Relaxed structures from a DFT study of an N vacancy near the interface of Al2O3 on Al0.25Ga0.75N(0001)

They can include metastable forms and reference structures, such as a clean host or a free molecule. Learned potentials proposed many of the starting structures, and made any amorphous part.

A periodic cell (Al142Ga112H8N149O158, net moment 1 μB), relaxed in HSE06:
569
Lattice="11.037 11.47 0 -11.92 11.47 0 -0.3357 -0.4538 23.5157" pbc="T T T"
N -8.426 12.35 0.018
N 3.039 12.344 0.033
N -6.342 14.644 0.048
N 5.127 14.642 0.049
N 2.531 3.988 0.116
N -0.533 4.785 0.109
N -3.644 5.488 0.069
N 0.798 10.079 0.071
N 2.082 15.464 0.125
N -0.972 16.258 0.125
N -4.079 16.961 0.075
N 0.358 21.557 0.067
N 0.355 1.676 0.203
N 4.71 6.284 0.208
N -4.56 8.591 0.192
N 6.912 8.592 0.194
N -0.088 13.132 0.236
N -3.196 13.863 0.164
N 8.275 13.862 0.156
N 4.265 17.757 0.21
N 1.739 7.065 0.268
N -1.45 7.835 0.32
N -7.532 9.326 0.258
N 3.936 9.327 0.266
N -2.351 10.919 0.349
N 9.109 10.919 0.331
N -5.378 11.63 0.331
N 6.085 11.628 0.328
N 1.29 18.549 0.288
N -1.885 19.311 0.332
Ga -1.007 2.998 0.749
Al -6.744 12.923 0.732
Al 4.723 12.923 0.735
Ga -9.737 13.641 0.723
Ga 1.736 13.646 0.736
Ga -4.572 15.185 0.694
Ga 6.899 15.183 0.689
Ga 1.219 5.24 0.795
Ga -1.914 5.989 0.801
Ga -4.944 6.761 0.783
Al 3.483 7.566 0.848
Ga 0.351 8.329 0.83
Ga -8.914 10.62 0.762
Ga 2.548 10.612 0.782
Ga -1.444 14.468 0.764
Ga -7.602 15.928 0.768
Ga 3.873 15.931 0.772
Ga 0.777 16.722 0.812
Ga -2.352 17.466 0.814
Ga -5.385 18.23 0.784
Ga -0.968 22.805 0.81
Ga -2.814 9.09 0.904
Ga 8.66 9.091 0.902
Al -5.815 9.833 0.868
Al 5.654 9.831 0.871
Ga -0.508 11.313 0.856
Al -3.629 12.184 0.898
Al 7.834 12.184 0.885
Al 3.042 19.042 0.852
Ga -0.091 19.82 0.856
N -0.971 2.959 2.704
N 4.312 4.484 2.728
N 1.236 5.275 2.747
N -4.96 6.798 2.739
N 6.517 6.796 2.739
N 3.394 7.553 2.734
N -8.931 10.664 2.724
N -6.746 12.859 2.679
N 4.714 12.857 2.679
N -9.769 13.627 2.699
N 1.706 13.641 2.708
N -1.406 14.433 2.714
N -4.524 15.193 2.694
N 6.945 15.189 2.689
N 3.867 15.961 2.732
N 2.952 19.03 2.739
N -1.879 5.995 2.756
N 0.379 8.245 2.756
N -2.755 9.089 2.821
N 8.714 9.088 2.819
N -5.82 9.89 2.754
N 5.643 9.886 2.759
N 2.52 10.651 2.762
N -0.495 11.328 2.815
N 10.941 11.365 2.753
N -3.666 12.146 2.777
N 7.788 12.147 2.763
N 0.792 16.773 2.765
N -2.313 17.482 2.768
N -0.055 19.776 2.798
Ga 2.548 3.961 3.342
Al 6.048 11.65 3.34
Al -5.41 11.65 3.345
Al -8.476 12.394 3.337
Al 2.984 12.397 3.339
Ga -6.283 14.66 3.322
Ga 5.186 14.66 3.32
Ga 0.361 1.692 3.352
Ga -0.535 4.735 3.372
Ga -3.657 5.495 3.355
Ga 4.749 6.277 3.351
Al 1.682 7.011 3.357
Ga -1.424 7.786 3.363
Ga -4.525 8.578 3.409
Ga 6.942 8.577 3.408
Ga -7.612 9.365 3.35
Ga 3.851 9.358 3.358
Ga -2.298 10.882 3.421
Ga 9.155 10.888 3.393
Ga -0.076 13.161 3.371
Ga -3.185 13.945 3.363
Ga 8.284 13.941 3.351
Ga 2.102 15.448 3.351
Ga -0.975 16.215 3.386
Ga -4.093 16.971 3.361
Ga 4.307 17.754 3.354
Al 1.235 18.516 3.378
Ga -1.859 19.276 3.384
Ga 0.364 21.584 3.399
Ga 0.808 10.007 3.502
N -5.382 11.651 5.247
N 6.068 11.651 5.242
N 0.311 1.719 5.311
N -2.702 2.475 5.312
N 2.546 3.96 5.295
N -0.555 4.699 5.333
N -3.666 5.547 5.31
N -6.68 6.324 5.312
N 4.791 6.318 5.309
N 1.684 6.984 5.253
N -1.439 7.839 5.316
N -7.634 9.39 5.302
N 3.789 9.407 5.311
N -10.654 10.13 5.345
N 9.166 10.843 5.346
N -8.509 12.363 5.256
N 2.953 12.388 5.253
N -0.138 13.269 5.313
N -3.141 13.957 5.322
N -6.277 14.686 5.281
N 5.2 14.69 5.28
N 2.105 15.464 5.304
N -1.001 16.204 5.346
N -4.115 17.021 5.315
N 1.222 18.515 5.278
N -1.894 19.321 5.336
N -4.475 8.572 5.36
N 6.97 8.57 5.36
N -2.246 10.853 5.371
Ga 0.385 8.346 5.814
Ga 2.098 2.183 5.943
Al -0.979 2.954 5.941
Ga -4.065 3.738 5.914
Ga 4.316 4.506 5.887
Ga 1.221 5.229 5.944
Ga -1.868 6.026 5.913
Al -4.941 6.815 5.908
Al 6.523 6.81 5.91
Ga -8.049 7.587 5.916
Ga 3.419 7.58 5.908
Al -2.72 9.101 5.931
Al 8.723 9.093 5.931
Ga -5.839 9.873 5.915
Ga 5.61 9.877 5.915
Al -8.926 10.632 5.925
Al 2.513 10.685 5.936
Ga -3.609 12.154 5.931
Ga 7.837 12.152 5.923
Ga -6.738 12.899 5.9
Ga 4.733 12.909 5.9
Ga -4.511 15.209 5.92
Ga 3.88 15.988 5.892
Ga -2.324 17.512 5.925
Ga -0.099 19.803 5.937
Ga -0.094 -0.081 5.961
Ga -0.428 11.445 5.997
Ga 1.645 13.686 5.951
Al -1.43 14.462 5.956
Ga 0.778 16.735 5.952
N 4.267 4.501 7.829
N -4.943 6.815 7.796
N 6.528 6.815 7.799
N 0.359 8.354 7.803
N -2.723 9.112 7.826
N 8.746 9.108 7.828
N -8.912 10.612 7.826
N 2.553 10.615 7.821
N 3.829 15.975 7.834
N -0.061 -0.046 7.92
N 2.056 2.231 7.922
N -0.982 2.909 7.854
N -4.041 3.708 7.868
N 1.248 5.232 7.92
N -1.855 6.022 7.853
N -8.046 7.629 7.87
N 3.431 7.628 7.859
N -5.891 9.883 7.862
N 5.576 9.884 7.86
N -3.638 12.188 7.889
N 7.837 12.182 7.883
N -6.762 12.921 7.853
N 4.711 12.923 7.852
N 1.612 13.714 7.93
N -1.427 14.396 7.868
N -4.487 15.18 7.874
N 0.807 16.708 7.931
N -2.308 17.495 7.867
N -0.096 19.793 7.887
N -0.516 11.451 7.969
Ga -6.718 6.307 8.413
Ga 4.753 6.303 8.411
Ga -4.513 8.625 8.434
Ga 6.955 8.626 8.436
Ga -6.296 14.712 8.439
Ga 5.185 14.714 8.438
Al 0.329 1.694 8.54
Al -2.732 2.455 8.456
Al 2.57 3.975 8.475
Ga -0.573 4.723 8.497
Ga -3.633 5.532 8.461
Ga 1.67 7.071 8.473
Ga -1.407 7.811 8.469
Al -7.62 9.385 8.467
Al 3.85 9.382 8.46
Ga -10.67 10.101 8.535
Ga 0.792 10.114 8.53
Ga -2.292 10.9 8.506
Ga 9.191 10.893 8.499
Ga -5.42 11.67 8.501
Ga 6.054 11.67 8.5
Ga -8.525 12.397 8.509
Ga 2.945 12.408 8.51
Al -3.174 13.931 8.465
Al 2.131 15.454 8.482
Ga -1.017 16.206 8.51
Ga -4.084 17.002 8.469
Ga 1.237 18.533 8.508
Ga -1.866 19.275 8.506
Al -0.117 13.187 8.562
N -2.702 2.478 10.339
N -6.707 6.286 10.334
N 4.765 6.285 10.331
N -3.146 13.951 10.348
N 2.65 3.987 10.386
N -3.665 5.544 10.41
N -1.408 7.77 10.426
N -4.537 8.705 10.37
N 6.934 8.708 10.371
N -7.623 9.421 10.365
N 3.849 9.422 10.357
N 9.214 10.892 10.447
N -6.319 14.747 10.376
N 5.163 14.748 10.374
N 2.212 15.461 10.394
N -4.113 17.017 10.418
N 0.303 1.688 10.492
N -0.603 4.705 10.467
N 1.687 7.04 10.453
N -10.628 10.051 10.502
N 0.847 10.05 10.495
N -2.27 10.893 10.456
N -5.46 11.683 10.464
N 6.017 11.683 10.461
N -8.553 12.369 10.479
N 2.923 12.37 10.478
N -0.138 13.17 10.51
N -1.047 16.182 10.481
N 1.253 18.507 10.483
N -1.86 19.24 10.453
Ga -4.072 3.724 10.914
Ga 1.233 5.211 10.876
Ga -4.519 15.196 10.919
Ga 0.792 16.68 10.893
Al -1.021 2.94 11.037
Al 4.38 4.568 10.984
Ga -4.971 6.874 10.954
Ga 6.499 6.876 10.956
Ga -7.981 7.605 10.97
Ga 3.489 7.604 10.96
Ga -2.726 9.111 10.991
Ga 8.744 9.116 11
Al -5.882 9.914 10.985
Al 5.588 9.916 10.984
Ga -6.798 12.99 11.026
Ga 4.681 12.991 11.024
Al -1.466 14.417 11.049
Al 3.944 16.04 10.986
Ga 2.084 2.238 11.064
Ga 0.34 8.263 11.135
Al -8.924 10.608 11.109
Al 2.549 10.607 11.105
Ga -3.642 12.168 11.06
Ga 7.839 12.167 11.052
Ga 1.644 13.712 11.071
Ga -0.102 19.733 11.145
Ga -1.936 6.021 11.157
Ga -11.979 11.293 11.182
Ga -0.503 11.296 11.179
Ga -2.385 17.492 11.172
H -3.612 12.206 12.6
H 7.874 12.199 12.592
O 1.157 5 12.708
O -4.87 7.351 12.72
O 6.601 7.359 12.721
O -6.142 9.909 12.726
O 5.325 9.915 12.724
O 6.895 14.841 12.746
O 0.713 16.464 12.723
O -7.595 7.483 12.772
O 3.875 7.486 12.764
O -2.397 8.955 12.812
O -7.181 13.494 12.846
O 4.299 13.493 12.844
O -4.587 14.846 12.752
O -7.187 16.234 12.751
O 4.296 16.233 12.752
O -2.848 20.434 12.822
O -1.072 2.983 12.863
O -8.884 10.789 12.906
O 2.588 10.79 12.901
O -1.517 14.455 12.874
O 1.88 2.437 12.987
O -2.466 6.116 12.996
O 0.241 7.878 13.038
O -0.239 10.731 12.986
O 1.44 13.904 12.994
O -2.918 17.589 13.007
O -0.205 19.347 13.048
O -0.679 22.199 12.989
Al -3.311 7.648 13.551
Al -6.23 14.856 13.629
Al 5.253 14.854 13.626
Al -3.76 19.124 13.556
Al -2.719 2.849 13.743
Al 0.512 3.572 13.662
Al -6.147 8.295 13.691
Al 5.322 8.302 13.689
Al 0.07 15.035 13.668
Al 3.995 6.048 13.79
Al 0.839 6.376 13.778
Al -7.309 10.735 13.833
Al 4.16 10.743 13.834
Al -3.168 14.323 13.752
Al 3.557 17.514 13.796
Al 0.396 17.845 13.788
Al -0.896 9.196 13.938
Al -1.34 20.667 13.944
Al -8.594 13.632 13.983
Al 2.889 13.63 13.984
Al -10.334 11.151 14.19
Al 1.142 11.151 14.185
O -0.36 5.354 14.59
O 2.412 6.171 14.644
O 8.258 12.75 14.621
O -3.221 12.752 14.626
O -0.807 16.832 14.601
O 1.973 17.641 14.648
O -4.502 8.562 14.749
Al -2.142 5.705 14.787
O 6.971 8.566 14.752
O -6.367 11.869 14.816
O 5.114 11.87 14.816
O -7.763 14.994 14.848
O 3.717 14.993 14.847
Al -2.589 17.18 14.794
O -6.366 6.782 14.91
O 5.106 6.788 14.906
O -7.226 9.306 14.866
O 4.245 9.311 14.864
O -2.449 3.956 15.043
O -1.879 7.599 14.984
O 2.673 12.147 14.985
O -8.812 12.156 14.992
O -2.327 19.074 14.99
O 0.449 0.797 15.067
O 0.75 9.645 15.12
O -1.993 10.195 15.108
O 9.486 10.196 15.114
O 0.008 12.267 15.069
O -5.22 14.38 15.083
O 6.259 14.38 15.081
O -2.894 15.43 15.052
O 0.311 21.117 15.125
Al -1.745 11.917 15.26
Al 9.735 11.918 15.259
O 0.843 3.351 15.396
Al -4.867 12.553 15.435
Al 6.614 12.554 15.434
O 0.398 14.823 15.401
O -3.952 5.85 15.529
O -4.399 17.323 15.535
Al -3.46 9.539 15.835
Al 8.017 9.542 15.837
Al -4.96 7.239 16.003
Al 6.512 7.243 16.003
Al -3.97 4.137 16.179
Al -4.415 15.609 16.184
Al -0.116 4.739 16.325
Al -0.562 16.212 16.33
Al 2.36 6.345 16.415
O -4.196 11.007 16.404
O 7.282 11.01 16.405
Al -7.397 12.219 16.354
Al 4.086 12.219 16.354
Al 1.92 17.814 16.42
Al 0.556 1.929 16.557
Al -7.444 9.024 16.554
Al 4.031 9.027 16.552
Al 0.111 13.401 16.559
Al -7.564 15.325 16.591
Al 3.917 15.323 16.589
O -8.96 8.096 16.729
O 2.517 8.098 16.726
O -1.162 1.285 16.779
O -1.727 5.685 16.813
Al 0.99 9.104 16.769
O -1.604 12.754 16.781
O -2.172 17.163 16.823
Al 0.55 20.574 16.773
O 0.745 6.139 16.865
Al -1.831 7.465 16.906
O 0.306 17.606 16.871
Al -2.276 18.943 16.911
O -3.486 8.17 16.974
O -5.759 12.799 17.034
O 5.72 12.801 17.034
O -3.932 19.646 16.979
O -8.096 13.729 17.139
O 3.381 13.727 17.133
O -6.163 7.942 17.222
O 5.31 7.944 17.221
O -5.986 15.881 17.234
O 5.494 15.879 17.232
O 3.272 5.111 17.287
O -0.672 8.773 17.299
O -7.52 10.655 17.298
O 3.956 10.657 17.298
O 2.832 16.577 17.289
O -1.111 20.243 17.304
O -0.198 3.411 17.553
O -0.646 14.881 17.555
O -2.981 3.7 17.664
O -3.425 15.172 17.669
Al -4.749 11.748 17.928
Al 6.729 11.75 17.929
Al -1.863 2.381 17.953
O -10.409 12.795 18.002
O 1.073 12.797 18.001
Al -2.306 13.853 17.954
O -9.913 9.799 18.363
O 1.561 9.8 18.36
Al -2.398 5.24 18.558
O -3.428 12.569 18.65
O 8.05 12.57 18.648
Al -2.839 16.713 18.561
Al -8.648 13.701 18.819
Al 2.814 13.698 18.808
O -1.755 7.102 18.857
Al -6.411 7.583 18.945
Al 5.061 7.583 18.943
O -2.195 18.586 18.867
Al -1.196 9.214 18.972
Al -1.641 20.675 18.979
O -5.573 10.705 19.091
O 5.902 10.703 19.089
Al -10.398 11.381 19.102
Al 1.082 11.382 19.103
Al -6.031 16.014 19.055
Al 5.443 16.011 19.053
O 2.11 3.588 19.218
Al 2.925 5.219 19.244
O -2.793 10.015 19.221
O 8.682 10.014 19.223
Al -7.393 10.565 19.213
Al 4.082 10.566 19.216
O -0.633 10.926 19.184
O 1.66 15.059 19.217
Al 2.484 16.686 19.247
O -1.075 22.389 19.188
Al 0.28 3.358 19.335
O 4.647 5.919 19.303
O -7.739 8.728 19.263
O 3.735 8.73 19.264
Al -0.169 14.836 19.34
O 4.206 17.389 19.303
O 1.68 6.56 19.358
O 1.241 18.029 19.362
O -0.923 2.059 19.481
O -0.838 4.834 19.501
Al 1.937 8.364 19.528
O -8.521 11.989 19.471
O 2.951 11.989 19.471
O -1.366 13.533 19.485
O -7.13 14.66 19.535
O 4.335 14.661 19.532
O -1.279 16.313 19.498
Al 1.501 19.833 19.529
O -3.954 5.112 19.575
Al -2.075 11.862 19.572
Al 9.404 11.858 19.568
O -4.392 16.586 19.579
Al -0.189 6.569 19.692
Al -4.369 9.608 19.739
Al 7.105 9.602 19.731
Al -0.629 18.041 19.698
O -4.994 8.022 19.818
O 6.481 8.015 19.815
O 0.111 8.424 19.954
O -0.325 19.895 19.961
O -10.336 11.118 21.021
O 1.136 11.118 21.024
O 0.544 3.523 21.217
O 3.041 5.035 21.175
O -7.497 10.523 21.192
O 3.974 10.525 21.197
O -5.208 13.469 21.232
O 6.26 13.467 21.227
O 0.099 14.998 21.222
O 2.599 16.501 21.178
O -9.433 8.583 21.349
O 2.038 8.584 21.348
O -2.631 11.993 21.3
O 8.84 11.993 21.293
O -8.515 13.665 21.427
O 2.955 13.662 21.437
Al -6.697 14.321 21.423
Al 4.771 14.32 21.418
O -6.133 16.146 21.427
O 5.341 16.142 21.424
O -2.556 3.759 21.477
Al -3.9 5.037 21.514
O -0.677 6.282 21.454
O -4.238 9.671 21.509
O 7.227 9.67 21.502
Al -8.738 11.837 21.55
O -2.991 15.233 21.485
Al -4.337 16.511 21.52
O -1.117 17.752 21.462
O -3.475 6.835 21.605
O -6.663 7.551 21.605
O 4.81 7.556 21.608
O -1.458 9.192 21.632
Al 0.467 9.514 21.635
Al 2.732 11.836 21.56
O -3.915 18.31 21.613
O -1.904 20.661 21.629
Al 0.03 20.983 21.631
Al 2.238 3.548 21.747
Al -0.895 4.457 21.705
Al -1.335 15.93 21.724
Al -4.862 7.989 21.762
Al 6.612 7.99 21.762
Al -3.593 13.504 21.784
Al 7.877 13.502 21.776
Al 1.792 15.019 21.756
Al 4.461 5.808 21.856
Al -7.813 8.917 21.907
Al 3.657 8.92 21.912
Al 4.02 17.276 21.858
Al -1.865 7.452 22.011
Al -2.726 10.393 22.042
Al 8.74 10.39 22.027
Al -2.303 18.925 22.02
H 0.013 1.199 22.7
H -0.437 12.633 22.733
H 1.385 6.629 22.764
H -5.679 11.158 22.823
H 5.776 11.152 22.82
H 0.924 18.118 22.785
